Relaxed structures from a DFT study of Mo on Se's site beside a vacancy of Se in the same plane in free-standing monolayer 2H-MoSe2

They can include metastable forms and reference structures, such as a clean host or a free molecule. Learned potentials proposed many of the starting structures, and made any amorphous part.

A slab (Mo37Se70, charge -2, net moment 2 μB), relaxed in rev-vdW-DF2:
107
Lattice="19.8217 0 0 -9.9108 17.1661 0 0 0 19" pbc="T T F"
Se 1.671 4.924 7.568
Se -1.665 4.728 7.792
Se 5.029 4.778 7.835
Se -0.015 7.633 7.848
Se 3.331 7.681 7.843
Se 8.16 16.165 7.84
Se 0.095 1.882 7.862
Se 16.568 1.921 7.927
Se 14.855 4.751 7.921
Se -3.316 7.641 7.897
Se 6.635 7.639 7.947
Se 1.634 10.512 7.932
Se 4.951 10.506 7.947
Se 3.262 1.937 7.972
Se 6.607 1.908 7.987
Se 9.922 1.908 8.008
Se 13.235 1.911 7.992
Se 8.293 4.763 7.981
Se 11.578 4.761 8.001
Se 9.936 7.623 7.998
Se 13.227 7.62 7.998
Se -4.955 10.497 8.009
Se -1.665 10.502 7.971
Se 8.269 10.492 7.985
Se 11.581 10.488 8.011
Se 6.573 13.332 7.961
Se -6.605 13.356 8.035
Se -3.32 13.37 8.029
Se -0.024 13.37 8.002
Se 3.277 13.362 7.976
Se 9.929 13.353 7.989
Se -8.191 16.2 7.958
Se -4.975 16.237 8.04
Se -1.67 16.225 8.029
Se 1.633 16.222 8.004
Se 4.924 16.218 7.97
Mo 0.03 5.546 9.375
Mo 3.314 5.68 9.38
Mo -1.461 2.888 9.513
Mo 1.608 3.264 9.462
Mo -3.269 5.709 9.501
Mo 1.655 8.553 9.533
Mo 9.849 17.057 9.493
Mo 16.537 0.002 9.594
Mo 4.925 2.944 9.571
Mo 14.928 2.872 9.624
Mo 6.601 5.723 9.604
Mo -1.655 8.54 9.579
Mo -4.924 8.563 9.649
Mo 4.952 8.582 9.585
Mo 8.267 8.579 9.648
Mo -0.003 11.435 9.64
Mo 3.288 11.435 9.625
Mo 6.59 11.437 9.641
Mo 4.939 14.304 9.64
Mo 8.224 14.301 9.611
Mo 3.29 0.028 9.712
Mo 6.584 0.022 9.696
Mo 9.906 0.01 9.688
Mo 13.212 0.006 9.661
Mo 8.26 2.87 9.664
Mo 11.584 2.86 9.675
Mo 9.925 5.717 9.67
Mo 13.25 5.703 9.655
Mo 11.579 8.576 9.676
Mo -6.601 11.44 9.694
Mo -3.298 11.44 9.676
Mo 9.914 11.444 9.664
Mo -8.27 14.334 9.675
Mo -4.963 14.326 9.711
Mo -1.662 14.313 9.694
Mo 1.64 14.308 9.668
Mo 0.725 1.634 11.102
Se 0.024 7.406 11.12
Se 16.721 1.967 11.22
Se 4.828 4.819 11.234
Se 3.252 7.5 11.164
Se 9.914 1.925 11.347
Se 13.283 1.923 11.32
Se 6.541 1.98 11.305
Se 3.191 2.058 11.324
Se 8.228 4.785 11.319
Se 11.597 4.768 11.34
Se 15.006 4.764 11.277
Se -3.222 7.529 11.267
Se 6.577 7.623 11.282
Se 9.911 7.626 11.337
Se 13.255 7.608 11.328
Se -1.627 10.418 11.297
Se 1.645 10.411 11.269
Se -4.931 10.457 11.344
Se 4.926 10.456 11.293
Se 8.243 10.487 11.319
Se 11.559 10.484 11.35
Se 0.001 13.327 11.339
Se 3.298 13.332 11.316
Se 6.592 13.35 11.307
Se 9.87 13.368 11.311
Se 1.66 16.216 11.344
Se 4.983 16.232 11.297
Se 8.248 16.234 11.262
Se -0.155 4.006 11.432
Se -3.303 13.34 11.365
Se -6.629 13.361 11.361
Se -4.967 16.246 11.385
Se -1.662 16.232 11.362
Se -8.314 16.293 11.39
